Relaxed structures: Fm-3m SrF2(110) on P4/nmm LaOF(100)

1 cell of SrF2(110) on 1 of LaOF(100), with [1-10] along [010]; the film is strained by +0.4% and −0.6% in the plane and +0.2% along its normal. The learned potential PET-MAD placed the film on the substrate, for up to three pairs of terminations. DFT then relaxed up to 6 Å on each side of the interface, with the rest of the substrate held and the rest of the film rigid, and the same atoms of each slab alone.

The interface (27 F, 9 La, 9 O and 9 Sr atoms), relaxed in r2SCAN+rVV10:
54
Lattice="4.0587 0 0 0 5.7971 0 0 0 48" pbc="T T F"
O 0.004 0.122 6.675
F 0.006 2.889 6.746
La 2.029 1.296 6.764
La 4.058 4.572 8.603
O 2.028 0.053 8.672
F 2.03 2.913 8.694
F 0 2.899 10.726
O 0 5.788 10.72
La 2.028 1.248 10.76
O 2.029 0 12.762
F 2.029 2.899 12.762
La 0 4.543 12.762
O 0 0 14.792
La 2.029 1.254 14.792
F 0 2.899 14.792
O 2.029 0 16.821
F 2.029 2.899 16.821
La 0 4.543 16.821
La 2.03 1.251 18.849
F 0 2.897 18.858
O 0 5.795 18.855
F 2.03 2.876 20.9
La 0 4.539 20.909
O 2.029 5.789 20.886
O 0 0.012 22.931
La 2.029 1.24 22.883
F 0.001 2.869 22.87
F 2.03 2.812 24.913
Sr 0 4.317 24.937
F 2.03 5.739 25.027
Sr 2.03 1.418 27.026
F 0.001 2.867 27.005
F 0.001 5.763 27.015
Sr 0.001 4.316 29.049
F 2.03 2.866 29.054
F 2.03 5.768 29.055
Sr 2.03 1.416 31.092
F 0.001 2.865 31.092
F 0.001 5.764 31.092
F 2.03 2.865 33.137
Sr 0.001 4.314 33.137
F 2.03 5.764 33.137
Sr 2.03 1.416 35.181
F 0.001 2.865 35.181
F 0.001 5.764 35.181
F 2.03 2.858 37.237
Sr 0 4.314 37.202
F 2.03 5.768 37.237
F 0.001 2.864 39.243
F 0.001 5.764 39.243
Sr 2.029 1.416 39.333
Sr 0.001 4.314 41.153
F 2.032 2.951 41.293
F 2.032 5.675 41.287

The strained slab of Fm-3m SrF2(110) alone (18 F and 9 Sr atoms), relaxed in r2SCAN+rVV10:
27
Lattice="4.0587 0 0 0 5.7971 0 0 0 30.24" pbc="T T F"
F 2.032 2.937 6.964
F 2.032 5.661 6.97
Sr 0.001 4.299 7.104
Sr 2.029 1.401 8.923
F 0.001 2.849 9.013
F 0.001 5.75 9.014
F 2.031 2.846 11.021
F 2.03 5.756 11.021
Sr 0.001 4.3 11.053
Sr 2.03 1.401 13.075
F 0.001 2.851 13.075
F 0.001 5.749 13.075
F 2.03 2.851 15.12
Sr 0.001 4.3 15.12
F 2.03 5.749 15.12
Sr 2.03 1.401 17.164
F 0.001 2.851 17.164
F 0.001 5.749 17.164
F 2.031 2.844 19.221
Sr 0 4.3 19.185
F 2.031 5.754 19.22
F 0.001 2.85 21.226
F 0.001 5.75 21.226
Sr 2.029 1.402 21.316
Sr 0.002 4.299 23.136
F 2.032 2.937 23.276
F 2.032 5.66 23.27
